Relaxed crystal structures

ZnSb2F8 (C2/m), relaxed in rev-vdW-DF2:
{"group": "C2/m", "cell": {"a": 9.558, "b": 7.058, "c": 5.068, "beta": 108.92}, "sites": [["Zn", "2a", 0, 0, 0], ["Sb", "4i", 0.3303, 0, 0.6887], ["F", "4i", 0.1292, 0, 0.7381], ["F", "4i", 0.3986, 0, 0.1129], ["F", "8j", 0.1422, 0.1964, 0.2372]]}

Zn7PdSb16F64 (C2/m), relaxed in rev-vdW-DF2:
{"group": "C2/m", "cell": {"a": 19.349, "b": 14.118, "c": 10.209, "beta": 109.55}, "sites": [["Pd", "2a", 0, 0, 0], ["Zn", "2b", 0, 0.5, 0], ["Zn", "2c", 0, 0, 0.5], ["Zn", "2d", 0, 0.5, 0.5], ["Zn", "4e", 0.25, 0.25, 0], ["Zn", "4f", 0.25, 0.25, 0.5], ["Sb", "4i", 0.1645, 0, 0.3418], ["Sb", "4i", 0.1753, 0, 0.8341], ["Sb", "4i", 0.6648, 0, 0.3492], ["Sb", "4i", 0.6614, 0, 0.8459], ["Sb", "8j", 0.4142, 0.2511, 0.3478], ["Sb", "8j", 0.4143, 0.2475, 0.8466], ["F", "4i", 0.0651, 0, 0.3641], ["F", "4i", 0.0771, 0, 0.8434], ["F", "4i", 0.5654, 0, 0.3722], ["F", "4i", 0.5596, 0, 0.866], ["F", "8j", 0.3151, 0.2478, 0.3735], ["F", "8j", 0.3158, 0.2486, 0.8723], ["F", "4i", 0.2074, 0, 0.0469], ["F", "4i", 0.2008, 0, 0.5523], ["F", "4i", 0.6886, 0, 0.0544], ["F", "4i", 0.6992, 0, 0.5591], ["F", "8j", 0.4507, 0.2472, 0.0578], ["F", "8j", 0.4508, 0.2474, 0.5594], ["F", "8j", 0.0727, 0.0972, 0.1126], ["F", "8j", 0.0736, 0.0992, 0.6059], ["F", "8j", 0.5709, 0.0988, 0.1199], ["F", "8j", 0.5701, 0.0985, 0.619], ["F", "8j", 0.3179, 0.3478, 0.1248], ["F", "8j", 0.3208, 0.3484, 0.6203], ["F", "8j", 0.8209, 0.3478, 0.119], ["F", "8j", 0.8212, 0.3472, 0.6208]]}

Zn7Sb16TeF64 (C2/m), relaxed in rev-vdW-DF2:
{"group": "C2/m", "cell": {"a": 19.61, "b": 14.139, "c": 10.249, "beta": 109.99}, "sites": [["Te", "2a", 0, 0, 0], ["Zn", "2b", 0, 0.5, 0], ["Zn", "2c", 0, 0, 0.5], ["Zn", "2d", 0, 0.5, 0.5], ["Zn", "4e", 0.25, 0.25, 0], ["Zn", "4f", 0.25, 0.25, 0.5], ["Sb", "4i", 0.1653, 0, 0.3434], ["Sb", "4i", 0.1837, 0, 0.8347], ["Sb", "4i", 0.6638, 0, 0.3505], ["Sb", "4i", 0.6579, 0, 0.843], ["Sb", "8j", 0.4138, 0.2521, 0.3503], ["Sb", "8j", 0.4124, 0.2442, 0.8505], ["F", "4i", 0.0666, 0, 0.3638], ["F", "4i", 0.0859, 0, 0.8358], ["F", "4i", 0.567, 0, 0.3766], ["F", "4i", 0.557, 0, 0.8646], ["F", "8j", 0.3161, 0.2497, 0.3775], ["F", "8j", 0.3154, 0.237, 0.8739], ["F", "4i", 0.2136, 0, 0.0463], ["F", "4i", 0.2011, 0, 0.5515], ["F", "4i", 0.6834, 0, 0.051], ["F", "4i", 0.7012, 0, 0.5615], ["F", "8j", 0.4519, 0.2358, 0.0604], ["F", "8j", 0.4522, 0.246, 0.5611], ["F", "8j", 0.0863, 0.1059, 0.0812], ["F", "8j", 0.0733, 0.1, 0.6], ["F", "8j", 0.5721, 0.096, 0.1251], ["F", "8j", 0.5693, 0.0985, 0.6193], ["F", "8j", 0.3158, 0.3485, 0.1248], ["F", "8j", 0.3191, 0.3489, 0.6223], ["F", "8j", 0.8193, 0.3478, 0.123], ["F", "8j", 0.8211, 0.3472, 0.6198]]}

Zn8Sb15IF64 (Cm), relaxed in rev-vdW-DF2:
{"group": "Cm", "cell": {"a": 19.064, "b": 14.082, "c": 10.294, "beta": 108.5}, "sites": [["Zn", "2a", 0, 0, 0], ["Zn", "2a", 0.5012, 0, 0.0089], ["Zn", "2a", -0.0033, 0, 0.4957], ["Zn", "2a", 0.5016, 0, 0.4963], ["Zn", "4b", 0.2493, 0.2498, -0.0021], ["Zn", "4b", 0.254, 0.2512, 0.5058], ["I", "2a", 0.1672, 0, 0.3823], ["Sb", "2a", 0.1648, 0, 0.8493], ["Sb", "2a", 0.6685, 0, 0.3498], ["Sb", "2a", 0.6634, 0, 0.8458], ["Sb", "2a", 0.8359, 0, 0.6581], ["Sb", "2a", 0.8321, 0, 0.1508], ["Sb", "2a", 0.342, 0, 0.6806], ["Sb", "2a", 0.3316, 0, 0.1558], ["Sb", "4b", 0.4147, 0.2486, 0.3421], ["Sb", "4b", 0.4164, 0.2513, 0.8469], ["Sb", "4b", 0.5838, 0.2511, 0.6471], ["Sb", "4b", 0.5839, 0.2513, 0.1506], ["F", "2a", 0.0563, 0, 0.3394], ["F", "2a", 0.0596, 0, 0.8676], ["F", "2a", 0.5663, 0, 0.3704], ["F", "2a", 0.5623, 0, 0.8705], ["F", "2a", 0.9362, 0, 0.6319], ["F", "2a", 0.9325, 0, 0.1244], ["F", "2a", 0.4365, 0, 0.6113], ["F", "2a", 0.4334, 0, 0.1327], ["F", "4b", 0.3143, 0.2436, 0.3712], ["F", "4b", 0.3154, 0.2523, 0.8698], ["F", "4b", 0.6856, 0.2495, 0.6258], ["F", "4b", 0.6856, 0.2521, 0.1293], ["F", "2a", 0.1989, 0, 0.0592], ["F", "2a", 0.233, 0, 0.6756], ["F", "2a", 0.6973, 0, 0.0543], ["F", "2a", 0.6995, 0, 0.5572], ["F", "2a", 0.7986, 0, 0.9427], ["F", "2a", 0.8021, 0, 0.449], ["F", "2a", 0.3001, 0, 0.9487], ["F", "2a", 0.2858, 0, 0.4505], ["F", "4b", 0.4497, 0.2533, 0.0552], ["F", "4b", 0.4493, 0.2495, 0.5507], ["F", "4b", 0.5513, 0.2455, 0.9433], ["F", "4b", 0.5508, 0.2479, 0.439], ["F", "4b", 0.0687, 0.102, 0.1082], ["F", "4b", 0.0721, 0.0971, 0.5997], ["F", "4b", 0.5721, 0.0977, 0.1224], ["F", "4b", 0.5727, 0.1005, 0.6151], ["F", "4b", 0.3192, 0.3482, 0.1167], ["F", "4b", 0.3255, 0.3482, 0.6208], ["F", "4b", 0.8209, 0.348, 0.1178], ["F", "4b", 0.8196, 0.3494, 0.6243], ["F", "4b", 0.9268, 0.0979, 0.8799], ["F", "4b", 0.9275, 0.0978, 0.3795], ["F", "4b", 0.4303, 0.0992, 0.8912], ["F", "4b", 0.4296, 0.0994, 0.3752], ["F", "4b", 0.6802, 0.3466, 0.8787], ["F", "4b", 0.1779, 0.147, 0.3833], ["F", "4b", 0.1783, 0.3485, 0.881], ["F", "4b", 0.1842, 0.3473, 0.3857]]}

HgZn7Sb16F64 (C2/m), relaxed in rev-vdW-DF2:
{"group": "C2/m", "cell": {"a": 19.261, "b": 14.145, "c": 10.186, "beta": 108.8}, "sites": [["Hg", "2a", 0, 0, 0], ["Zn", "2b", 0, 0.5, 0], ["Zn", "2c", 0, 0, 0.5], ["Zn", "2d", 0, 0.5, 0.5], ["Zn", "4e", 0.25, 0.25, 0], ["Zn", "4f", 0.25, 0.25, 0.5], ["Sb", "4i", 0.1675, 0, 0.3467], ["Sb", "4i", 0.1729, 0, 0.8412], ["Sb", "4i", 0.6641, 0, 0.3453], ["Sb", "4i", 0.6635, 0, 0.8435], ["Sb", "8j", 0.4153, 0.2506, 0.3467], ["Sb", "8j", 0.4131, 0.2468, 0.8437], ["F", "4i", 0.0662, 0, 0.3661], ["F", "4i", 0.0716, 0, 0.8538], ["F", "4i", 0.564, 0, 0.369], ["F", "4i", 0.5631, 0, 0.8668], ["F", "8j", 0.3155, 0.2489, 0.371], ["F", "8j", 0.3138, 0.2426, 0.8682], ["F", "4i", 0.2029, 0, 0.0513], ["F", "4i", 0.2013, 0, 0.5579], ["F", "4i", 0.6945, 0, 0.0542], ["F", "4i", 0.6971, 0, 0.5551], ["F", "8j", 0.4486, 0.2522, 0.0539], ["F", "8j", 0.4499, 0.2487, 0.5573], ["F", "8j", 0.0869, 0.1021, 0.1286], ["F", "8j", 0.0717, 0.0987, 0.6121], ["F", "8j", 0.5714, 0.0969, 0.1164], ["F", "8j", 0.5703, 0.0986, 0.6185], ["F", "8j", 0.3194, 0.3488, 0.1192], ["F", "8j", 0.319, 0.3479, 0.6149], ["F", "8j", 0.8201, 0.3484, 0.1196], ["F", "8j", 0.8216, 0.3483, 0.6197]]}

Zn8AuSb16F63 (Cm), relaxed in rev-vdW-DF2:
{"group": "Cm", "cell": {"a": 19.162, "b": 14.112, "c": 10.261, "beta": 108.89}, "sites": [["Zn", "2a", 0, 0, 0], ["Zn", "2a", 0.503, 0, -0.0016], ["Zn", "2a", -0.003, 0, 0.4931], ["Zn", "2a", 0.5038, 0, 0.4942], ["Zn", "4b", 0.2527, 0.2503, 0.0004], ["Zn", "4b", 0.2521, 0.2496, 0.4974], ["Sb", "2a", 0.1656, 0, 0.3494], ["Sb", "2a", 0.1711, 0, 0.8688], ["Sb", "2a", 0.668, 0, 0.3437], ["Sb", "2a", 0.6676, 0, 0.844], ["Sb", "2a", 0.8351, 0, 0.6531], ["Sb", "2a", 0.8347, 0, 0.1527], ["Sb", "2a", 0.3392, 0, 0.6487], ["Sb", "2a", 0.3412, 0, 0.1687], ["Sb", "4b", 0.416, 0.2509, 0.3386], ["Sb", "4b", 0.4173, 0.2494, 0.8465], ["Sb", "4b", 0.5847, 0.2491, 0.6468], ["Sb", "4b", 0.587, 0.2499, 0.153], ["F", "2a", 0.0584, 0, 0.3571], ["F", "2a", 0.0668, 0, 0.8723], ["F", "2a", 0.5667, 0, 0.365], ["F", "2a", 0.5665, 0, 0.8665], ["F", "2a", 0.9354, 0, 0.6287], ["F", "2a", 0.9346, 0, 0.1281], ["F", "2a", 0.4426, 0, 0.6196], ["F", "2a", 0.4364, 0, 0.128], ["F", "4b", 0.317, 0.2514, 0.3664], ["F", "4b", 0.3162, 0.2456, 0.8698], ["F", "4b", 0.6864, 0.2562, 0.6262], ["F", "4b", 0.687, 0.2452, 0.1272], ["F", "2a", 0.1995, 0, 0.0725], ["Au", "2a", 0.1921, 0, 0.615], ["F", "2a", 0.6998, 0, 0.0527], ["F", "2a", 0.7006, 0, 0.5531], ["F", "2a", 0.801, 0, 0.9429], ["F", "2a", 0.802, 0, 0.4436], ["F", "2a", 0.2984, 0, 0.9547], ["F", "2a", 0.304, 0, 0.4386], ["F", "4b", 0.4505, 0.2505, 0.0553], ["F", "4b", 0.4518, 0.2466, 0.549], ["F", "4b", 0.5517, 0.2484, 0.9428], ["F", "4b", 0.5531, 0.2507, 0.4387], ["F", "4b", 0.0706, 0.0998, 0.1132], ["F", "4b", 0.0652, 0.0999, 0.6104], ["F", "4b", 0.5728, 0.0976, 0.1175], ["F", "4b", 0.5753, 0.0993, 0.6105], ["F", "4b", 0.3238, 0.348, 0.1164], ["F", "4b", 0.3215, 0.3483, 0.6166], ["F", "4b", 0.8231, 0.3479, 0.1236], ["F", "4b", 0.8247, 0.3474, 0.6136], ["F", "4b", 0.9296, 0.0982, 0.8812], ["F", "4b", 0.9258, 0.0982, 0.3772], ["F", "4b", 0.4319, 0.0989, 0.8841], ["F", "4b", 0.4312, 0.097, 0.3708], ["F", "4b", 0.6807, 0.3509, 0.8929], ["F", "4b", 0.6823, 0.3443, 0.3696], ["F", "4b", 0.1829, 0.3481, 0.8789], ["F", "4b", 0.1811, 0.349, 0.382]]}

AgZn8Sb16F63 (Cm), relaxed in rev-vdW-DF2:
{"group": "Cm", "cell": {"a": 19.095, "b": 14.107, "c": 10.33, "beta": 108.92}, "sites": [["Zn", "2a", 0, 0, 0], ["Zn", "2a", 0.5032, 0, -0.0011], ["Zn", "2a", -0.0015, 0, 0.49], ["Zn", "2a", 0.5039, 0, 0.4961], ["Zn", "4b", 0.2532, 0.2504, 0.0012], ["Zn", "4b", 0.2527, 0.2504, 0.4962], ["Sb", "2a", 0.1697, 0, 0.3536], ["Sb", "2a", 0.1716, 0, 0.8723], ["Sb", "2a", 0.668, 0, 0.3441], ["Sb", "2a", 0.6682, 0, 0.8452], ["Sb", "2a", 0.8367, 0, 0.6505], ["Sb", "2a", 0.8351, 0, 0.1523], ["Sb", "2a", 0.3376, 0, 0.6454], ["Sb", "2a", 0.3418, 0, 0.1696], ["Sb", "4b", 0.417, 0.2507, 0.3387], ["Sb", "4b", 0.4178, 0.2489, 0.8479], ["Sb", "4b", 0.5854, 0.249, 0.6462], ["Sb", "4b", 0.5872, 0.2504, 0.1526], ["F", "2a", 0.06, 0, 0.3568], ["F", "2a", 0.0665, 0, 0.8722], ["F", "2a", 0.567, 0, 0.3675], ["F", "2a", 0.5668, 0, 0.8674], ["F", "2a", 0.9376, 0, 0.6263], ["F", "2a", 0.9354, 0, 0.1282], ["F", "2a", 0.4432, 0, 0.6214], ["F", "2a", 0.4373, 0, 0.1299], ["F", "4b", 0.3176, 0.2519, 0.3657], ["F", "4b", 0.3161, 0.2452, 0.8702], ["F", "4b", 0.6875, 0.2569, 0.6269], ["F", "4b", 0.6876, 0.2446, 0.1273], ["F", "2a", 0.1993, 0, 0.073], ["Ag", "2a", 0.1875, 0, 0.6176], ["F", "2a", 0.7002, 0, 0.0526], ["F", "2a", 0.702, 0, 0.5526], ["F", "2a", 0.8017, 0, 0.9439], ["F", "2a", 0.8033, 0, 0.4427], ["F", "2a", 0.299, 0, 0.9569], ["F", "2a", 0.3073, 0, 0.4375], ["F", "4b", 0.4504, 0.2509, 0.0549], ["F", "4b", 0.4525, 0.2476, 0.5479], ["F", "4b", 0.5518, 0.2467, 0.9434], ["F", "4b", 0.5543, 0.2499, 0.4398], ["F", "4b", 0.0704, 0.1011, 0.1095], ["F", "4b", 0.0701, 0.0983, 0.6077], ["F", "4b", 0.5728, 0.0974, 0.1186], ["F", "4b", 0.5763, 0.0997, 0.6115], ["F", "4b", 0.3245, 0.3481, 0.1163], ["F", "4b", 0.3223, 0.3484, 0.615], ["F", "4b", 0.8238, 0.3479, 0.1244], ["F", "4b", 0.8242, 0.3477, 0.6118], ["F", "4b", 0.9298, 0.0985, 0.8806], ["F", "4b", 0.9271, 0.0984, 0.3768], ["F", "4b", 0.4314, 0.0987, 0.8855], ["F", "4b", 0.4319, 0.0972, 0.3723], ["F", "4b", 0.6809, 0.3509, 0.8952], ["F", "4b", 0.683, 0.343, 0.3694], ["F", "4b", 0.1832, 0.348, 0.8791], ["F", "4b", 0.1811, 0.3494, 0.3827]]}
